Relaxed surfaces of Sr6Ge5N2 (Pmmn)

Miller indices refer to the conventional cell with roughly a = 4.0 Å, b = 18.0 Å, c = 9.1 Å. A slab's termination, or an adsorbate's site, needn't be the most stable one. Unless it was free, the lattice is the bulk crystal's, which may come from another functional.

A (001) slab with Ge3N2Sr6 beyond the crystal's formula (Ge38N16Sr48), relaxed in r2SCAN:
102
Lattice="4.0237 0 0 0 35.9757 0 0 0 31.5448" pbc="T T F"
Sr 3.018 7.788 7.579
Sr 3.018 0.931 7.674
Sr 3.018 19.307 7.719
Sr 1.006 4.365 7.996
Sr 3.018 26.247 7.986
Ge 3.018 11.086 8.147
Ge 3.018 16.012 8.23
Sr 1.006 22.706 8.191
Ge 3.018 33.608 8.373
Sr 1.006 13.549 8.517
Sr 1.006 31.227 8.841
Ge 1.006 9.853 8.987
N 3.018 5.885 9.111
Ge 1.006 17.223 9.09
Ge 1.006 34.877 9.145
N 3.018 2.871 9.162
N 3.018 21.138 9.313
N 3.018 24.142 9.33
Ge 1.006 28.074 9.379
Ge 3.018 4.399 10.299
Ge 3.018 22.633 10.484
Sr 1.006 6.921 10.739
Sr 1.006 1.908 10.822
Sr 1.006 20.108 10.91
Sr 1.006 25.153 11.02
Sr 3.018 10.975 11.463
Sr 3.018 16.085 11.563
Sr 3.018 33.944 11.686
Ge 1.006 13.536 11.799
Sr 3.018 28.892 11.755
Ge 1.006 31.423 12.066
N 1.006 12.018 12.93
N 1.006 15.001 13.01
Ge 3.018 7.963 13.2
N 1.006 32.964 13.164
Ge 3.018 0.978 13.345
N 1.006 30.003 13.311
Sr 3.018 4.467 13.433
Ge 3.018 19.031 13.391
Sr 3.018 22.527 13.63
Ge 3.018 25.943 13.594
Sr 3.018 13.482 14.183
Ge 1.006 6.818 14.277
Ge 1.006 2.149 14.395
Sr 3.018 31.466 14.433
Sr 1.006 10.169 14.546
Ge 1.006 20.163 14.482
Sr 1.006 16.797 14.707
Ge 1.006 24.812 14.679
Sr 1.006 34.787 14.778
Sr 1.006 28.169 14.915
Sr 3.018 7.807 16.63
Sr 3.018 1.189 16.767
Sr 3.018 19.179 16.838
Ge 3.018 11.163 16.866
Sr 3.018 25.807 16.998
Sr 1.006 4.51 17.112
Ge 3.018 15.813 17.063
Ge 3.018 33.827 17.15
Ge 3.018 29.157 17.268
Sr 1.006 22.494 17.362
Sr 1.006 13.449 17.915
Ge 1.006 10.033 17.951
Sr 1.006 31.509 18.112
N 3.018 5.973 18.234
Ge 1.006 16.945 18.153
Ge 1.006 34.998 18.2
Ge 1.006 28.013 18.345
N 3.018 3.012 18.381
N 3.018 20.974 18.535
N 3.018 23.958 18.615
Ge 3.018 4.552 19.479
Ge 3.018 22.44 19.746
Sr 1.006 7.083 19.79
Sr 1.006 2.032 19.859
Sr 1.006 19.891 19.982
Sr 1.006 25.001 20.082
Sr 3.018 10.823 20.525
Sr 3.018 15.868 20.635
Sr 3.018 34.067 20.723
Sr 3.018 29.055 20.806
Ge 1.006 13.343 21.061
Ge 1.006 31.577 21.246
Ge 3.018 7.902 22.166
N 1.006 11.834 22.215
N 1.006 14.837 22.231
Ge 3.018 1.099 22.4
N 1.006 30.091 22.433
N 1.006 33.105 22.383
Ge 3.018 18.753 22.455
Ge 3.018 26.122 22.558
Sr 3.018 4.748 22.703
Sr 3.018 22.426 23.028
Ge 1.006 2.368 23.171
Ge 1.006 19.964 23.314
Sr 3.018 13.27 23.353
Ge 1.006 24.889 23.397
Sr 3.018 31.611 23.549
Sr 1.006 9.729 23.559
Sr 1.006 16.669 23.826
Sr 1.006 35.044 23.87
Sr 1.006 28.188 23.966

A (001) slab with Ge3N2Sr6 beyond the crystal's formula (Ge38N16Sr48), relaxed in r2SCAN:
102
Lattice="8.0474 0 0 0 17.9879 0 0 0 31.5448" pbc="T T F"
Sr 3.018 1.141 7.693
Sr 7.041 1.131 7.687
Sr 7.042 7.916 7.769
Sr 3.018 8.065 7.827
Sr 1.014 4.537 8.101
Sr 5.021 4.537 8.102
Ge 7.041 11.145 8.305
Ge 3.018 15.848 8.284
Ge 7.041 15.885 8.316
Sr 0.968 13.493 8.699
Sr 5.068 13.493 8.698
Ge 1.018 17.084 9.145
Ge 5.017 17.084 9.145
N 3.018 3.036 9.232
N 7.042 2.997 9.245
N 3.018 6.048 9.246
N 7.042 5.989 9.24
Ge 0.958 9.99 9.168
Ge 5.078 9.99 9.169
Ge 3.018 4.535 10.402
Ge 7.042 4.496 10.405
Sr 1.009 2.008 10.876
Sr 5.026 2.009 10.876
Sr 0.992 7.023 10.904
Sr 5.043 7.023 10.906
Sr 3.018 10.955 11.532
Sr 3.018 16.019 11.629
Sr 7.042 16.023 11.637
Sr 7.042 10.934 11.652
Ge 1 13.482 11.923
Ge 5.035 13.482 11.922
N 1.017 11.997 13.099
N 5.019 11.997 13.097
N 1.01 14.977 13.093
N 5.026 14.977 13.093
Ge 3.017 1.007 13.37
Ge 7.042 1.003 13.372
Ge 3.016 7.966 13.384
Ge 7.044 7.964 13.403
Sr 3.018 4.499 13.541
Sr 7.041 4.495 13.547
Sr 3.019 13.467 14.289
Sr 7.041 13.481 14.299
Ge 1.006 2.158 14.439
Ge 5.03 2.16 14.437
Ge 1.008 6.822 14.478
Ge 5.028 6.824 14.469
Sr 1.018 10.172 14.729
Sr 5.018 10.174 14.73
Sr 1.009 16.793 14.746
Sr 5.027 16.793 14.746
Sr 3.021 1.195 16.799
Sr 7.039 1.195 16.799
Sr 3.03 7.814 16.815
Sr 7.03 7.816 16.816
Ge 3.02 11.164 17.076
Ge 7.039 11.165 17.067
Ge 3.017 15.828 17.108
Ge 7.042 15.829 17.106
Sr 1.007 4.507 17.246
Sr 5.029 4.521 17.256
Sr 1.006 13.493 17.997
Sr 5.029 13.489 18.004
Ge 1.004 10.024 18.142
Ge 5.032 10.022 18.161
Ge 1.006 16.985 18.173
Ge 5.03 16.981 18.174
N 3.029 5.991 18.448
N 7.03 5.99 18.446
N 3.022 3.011 18.451
N 7.038 3.011 18.451
Ge 3.012 4.505 19.623
Ge 7.047 4.505 19.622
Sr 1.006 1.965 19.908
Sr 5.03 1.969 19.915
Sr 1.006 7.054 19.893
Sr 5.03 7.033 20.013
Sr 3.004 10.965 20.639
Sr 7.055 10.965 20.641
Sr 3.021 15.979 20.669
Sr 7.038 15.98 20.669
Ge 1.005 13.492 21.14
Ge 5.03 13.453 21.143
N 5.03 11.939 22.299
N 1.006 11.999 22.305
N 1.006 14.991 22.3
N 5.03 14.951 22.313
Ge 3.03 0.904 22.4
Ge 7.029 0.904 22.4
Ge 2.969 7.998 22.375
Ge 7.09 7.998 22.376
Sr 2.98 4.495 22.847
Sr 7.08 4.495 22.846
Ge 1.006 2.103 23.229
Ge 1.006 6.843 23.24
Ge 5.03 2.14 23.261
Sr 3.026 13.45 23.443
Sr 7.033 13.451 23.444
Sr 5.029 9.923 23.718
Sr 1.006 10.072 23.776
Sr 5.03 16.847 23.851
Sr 1.006 16.856 23.858

A (001) slab with Sr4 beyond the crystal's formula (Ge10N4Sr16), relaxed in r2SCAN:
30
Lattice="4.0237 0 0 0 17.9879 0 0 0 25.1766" pbc="T T F"
Sr 1.006 2.049 7.908
Sr 1.006 6.945 7.908
Sr 3.018 11.074 8.484
Sr 3.018 15.908 8.484
Ge 1.006 13.491 8.696
N 1.006 11.972 9.893
N 1.006 15.01 9.893
Ge 3.018 0.951 10.158
Ge 3.018 8.043 10.158
Sr 3.018 4.497 10.286
Sr 3.018 13.491 11.111
Ge 1.006 2.171 11.224
Ge 1.006 6.823 11.224
Sr 1.006 10.185 11.577
Sr 1.006 16.796 11.577
Sr 3.018 1.191 13.6
Sr 3.018 7.802 13.6
Ge 3.018 11.165 13.953
Ge 3.018 15.816 13.953
Sr 1.006 4.497 14.066
Sr 1.006 13.491 14.89
Ge 1.006 9.945 15.018
Ge 1.006 17.037 15.018
N 3.018 2.978 15.284
N 3.018 6.016 15.284
Ge 3.018 4.497 16.48
Sr 1.006 2.08 16.693
Sr 1.006 6.914 16.693
Sr 3.018 11.043 17.269
Sr 3.018 15.939 17.269

A (001) slab with Ge5N2Sr4 beyond the crystal's formula (Ge40N16Sr46), relaxed in r2SCAN:
102
Lattice="4.0237 0 0 0 35.9757 0 0 0 31.5448" pbc="T T F"
Sr 3.018 1.122 7.679
Sr 3.018 7.817 7.663
Sr 3.018 25.803 7.686
Sr 1.006 4.471 8.105
Ge 3.018 15.871 8.243
Sr 1.006 22.33 8.214
Ge 3.018 11.041 8.259
Ge 3.018 29.078 8.276
Ge 3.018 33.883 8.279
Sr 1.006 13.461 8.532
Sr 1.006 31.476 8.611
Ge 1.006 9.831 9.115
Ge 1.006 27.875 9.136
Ge 1.006 35.092 9.146
N 3.018 2.977 9.242
N 3.018 5.968 9.233
Ge 1.006 16.903 9.217
N 3.018 24.047 9.309
N 3.018 21.081 9.428
Ge 3.018 4.476 10.406
Ge 3.018 22.583 10.515
Sr 1.006 19.86 10.668
Sr 1.006 1.983 10.878
Sr 1.006 6.971 10.866
Sr 1.006 25.028 10.902
Sr 3.018 10.939 11.584
Sr 3.018 16.039 11.623
Sr 3.018 28.938 11.621
Sr 3.018 34.012 11.611
Ge 1.006 13.476 11.889
Ge 1.006 31.478 11.914
N 1.006 11.975 13.05
N 1.006 14.947 13.088
N 1.006 29.991 13.09
N 1.006 32.967 13.087
Ge 3.018 1.011 13.382
Ge 3.018 7.95 13.358
Ge 3.018 18.994 13.37
Ge 3.018 25.985 13.438
Sr 3.018 4.483 13.536
Sr 3.018 22.473 13.582
Sr 3.018 13.469 14.272
Sr 3.018 31.483 14.293
Ge 1.006 6.812 14.44
Ge 1.006 20.123 14.444
Ge 1.006 2.156 14.457
Ge 1.006 24.841 14.502
Sr 1.006 10.158 14.697
Sr 1.006 16.782 14.735
Sr 1.006 34.787 14.735
Sr 1.006 28.187 14.761
Sr 3.018 1.188 16.81
Sr 3.018 7.788 16.784
Sr 3.018 19.194 16.81
Sr 3.018 25.818 16.848
Ge 3.018 11.135 17.043
Ge 3.018 15.853 17.1
Ge 3.018 29.164 17.104
Ge 3.018 33.82 17.087
Sr 1.006 4.493 17.251
Sr 1.006 22.506 17.272
Sr 1.006 13.503 17.962
Sr 1.006 31.493 18.008
Ge 1.006 9.99 18.107
Ge 1.006 16.982 18.175
Ge 1.006 28.025 18.187
Ge 1.006 34.964 18.163
N 3.018 3.008 18.457
N 3.018 5.985 18.455
N 3.018 21.029 18.457
N 3.018 24.001 18.495
Ge 3.018 4.498 19.631
Ge 3.018 22.5 19.656
Sr 1.006 1.964 19.934
Sr 1.006 7.038 19.924
Sr 1.006 19.937 19.922
Sr 1.006 25.037 19.961
Sr 3.018 10.948 20.642
Sr 3.018 29.005 20.679
Sr 3.018 33.992 20.667
Sr 3.018 16.115 20.877
Ge 1.006 13.392 21.03
Ge 1.006 31.5 21.139
N 1.006 14.894 22.117
N 1.006 11.929 22.236
Ge 3.018 19.072 22.328
N 1.006 30.008 22.312
N 1.006 32.999 22.303
Ge 3.018 0.884 22.399
Ge 3.018 8.101 22.409
Ge 3.018 26.145 22.43
Sr 3.018 4.5 22.934
Sr 3.018 22.515 23.013
Ge 1.006 2.093 23.266
Ge 1.006 6.898 23.269
Sr 3.018 13.646 23.331
Ge 1.006 20.105 23.302
Ge 1.006 24.935 23.285
Sr 3.018 31.505 23.44
Sr 1.006 10.173 23.859
Sr 1.006 28.159 23.882
Sr 1.006 34.854 23.865

A (001) slab with Ge4N6Sr12 beyond the crystal's formula (Ge24N14Sr36), relaxed in r2SCAN:
74
Lattice="8.0474 0 0 0 17.9879 0 0 0 30.6597" pbc="T T F"
Sr 0.884 4.71 7.783
Sr 5.152 4.712 7.782
N 3.018 5.858 8.76
N 7.042 3.061 8.994
N 7.042 6.011 8.995
Ge 3.019 4.324 9.904
Ge 7.041 4.526 10.147
Sr 1.061 6.995 10.333
Sr 4.975 6.995 10.335
Sr 0.88 1.995 10.385
Sr 5.157 1.994 10.384
Sr 3.018 11.089 11.29
Sr 7.042 11.085 11.293
Sr 3.018 15.929 11.256
Sr 7.042 15.913 11.269
Ge 1.009 13.5 11.484
Ge 5.027 13.5 11.481
N 1.005 11.997 12.693
N 5.031 11.996 12.692
N 1.005 15.02 12.667
N 5.031 15.019 12.668
Ge 3.018 0.941 12.88
Ge 7.041 0.927 12.914
Ge 3.018 8.112 12.871
Ge 7.041 8.122 12.888
Sr 3.018 4.49 12.995
Sr 7.041 4.519 13.184
Ge 1.013 2.134 13.927
Ge 5.023 2.133 13.927
Ge 1.01 6.883 13.86
Ge 5.025 6.883 13.862
Sr 3.024 13.515 13.886
Sr 7.035 13.51 13.889
Sr 1.009 10.204 14.379
Sr 5.027 10.205 14.38
Sr 1.008 16.804 14.353
Sr 5.028 16.805 14.353
Sr 3.02 1.183 16.307
Sr 7.039 1.184 16.306
Sr 3.02 7.783 16.28
Sr 7.039 7.784 16.28
Ge 3.025 15.855 16.732
Ge 7.035 15.854 16.733
Sr 1.012 4.478 16.771
Sr 5.023 4.473 16.773
Ge 3.022 11.105 16.798
Ge 7.037 11.104 16.8
Sr 1.006 13.469 17.476
Sr 5.029 13.498 17.665
Ge 1.006 17.061 17.746
Ge 1.006 9.865 17.772
Ge 5.029 9.876 17.788
Ge 5.029 17.047 17.78
N 3.017 2.969 17.992
N 7.042 2.968 17.993
N 3.016 5.992 17.967
N 7.043 5.991 17.967
Ge 3.02 4.488 19.179
Ge 7.039 4.488 19.176
Sr 1.005 2.075 19.391
Sr 5.03 2.059 19.404
Sr 1.006 6.903 19.366
Sr 5.03 6.899 19.37
Sr 3.072 10.993 20.325
Sr 6.986 10.993 20.327
Sr 2.89 15.993 20.276
Sr 7.168 15.993 20.274
Ge 1.006 13.461 20.513
Ge 5.028 13.664 20.756
N 1.005 11.977 21.664
N 1.005 14.927 21.666
N 5.029 12.129 21.899
Sr 2.895 13.276 22.878
Sr 7.163 13.278 22.877

A (001) slab with Ge8Sr6 beyond the crystal's formula (Ge18N4Sr18), relaxed in r2SCAN:
40
Lattice="4.0237 0 0 0 17.9879 0 0 0 29.2981" pbc="T T F"
Ge 3.018 1.213 7.903
Sr 3.018 4.497 7.932
Ge 3.018 7.781 7.903
Ge 1.006 2.266 9.046
Ge 1.006 6.728 9.046
Sr 1.006 9.995 8.97
Sr 1.006 16.987 8.97
Sr 3.018 1.271 11.326
Sr 3.018 7.723 11.326
Ge 3.018 11.064 11.268
Ge 3.018 15.918 11.268
Sr 1.006 4.497 11.79
Sr 1.006 13.491 11.924
Ge 1.006 9.957 12.367
Ge 1.006 17.025 12.367
N 3.018 3.014 13.031
N 3.018 5.98 13.031
Ge 3.018 4.497 14.189
Sr 1.006 1.998 14.523
Sr 1.006 6.996 14.523
Sr 3.018 10.992 14.775
Sr 3.018 15.99 14.775
Ge 1.006 13.491 15.109
N 1.006 12.008 16.267
N 1.006 14.974 16.267
Ge 3.018 0.963 16.931
Ge 3.018 8.031 16.931
Sr 3.018 4.497 17.374
Sr 3.018 13.491 17.508
Ge 1.006 2.07 18.031
Ge 1.006 6.924 18.031
Sr 1.006 10.265 17.972
Sr 1.006 16.717 17.972
Sr 3.018 1.001 20.328
Sr 3.018 7.993 20.328
Ge 3.018 11.26 20.252
Ge 3.018 15.722 20.252
Ge 1.006 10.207 21.395
Sr 1.006 13.491 21.366
Ge 1.006 16.775 21.395

A (001) slab with Ge2Sr6 beyond the crystal's formula (Ge12N4Sr18), relaxed in r2SCAN:
34
Lattice="4.0237 0 0 0 17.9879 0 0 0 30.6597" pbc="T T F"
Sr 1.006 4.497 7.395
Ge 3.018 4.497 9.684
Sr 1.006 2.125 10.586
Sr 1.006 6.869 10.586
Sr 3.018 11.087 11.283
Sr 3.018 15.895 11.283
Ge 1.006 13.491 11.48
N 1.006 11.971 12.677
N 1.006 15.01 12.677
Ge 3.018 0.901 12.905
Ge 3.018 8.093 12.905
Sr 3.018 4.497 12.969
Ge 1.006 2.16 13.904
Ge 1.006 6.834 13.904
Sr 3.018 13.491 13.897
Sr 1.006 10.189 14.362
Sr 1.006 16.793 14.362
Sr 3.018 1.195 16.298
Sr 3.018 7.799 16.298
Sr 1.006 4.497 16.763
Ge 3.018 11.154 16.756
Ge 3.018 15.828 16.756
Sr 1.006 13.491 17.69
Ge 1.006 9.895 17.755
Ge 1.006 17.087 17.755
N 3.018 2.977 17.983
N 3.018 6.016 17.983
Ge 3.018 4.497 19.18
Sr 1.006 2.093 19.376
Sr 1.006 6.901 19.376
Sr 3.018 11.118 20.074
Sr 3.018 15.863 20.074
Ge 1.006 13.491 20.976
Sr 3.018 13.491 23.264
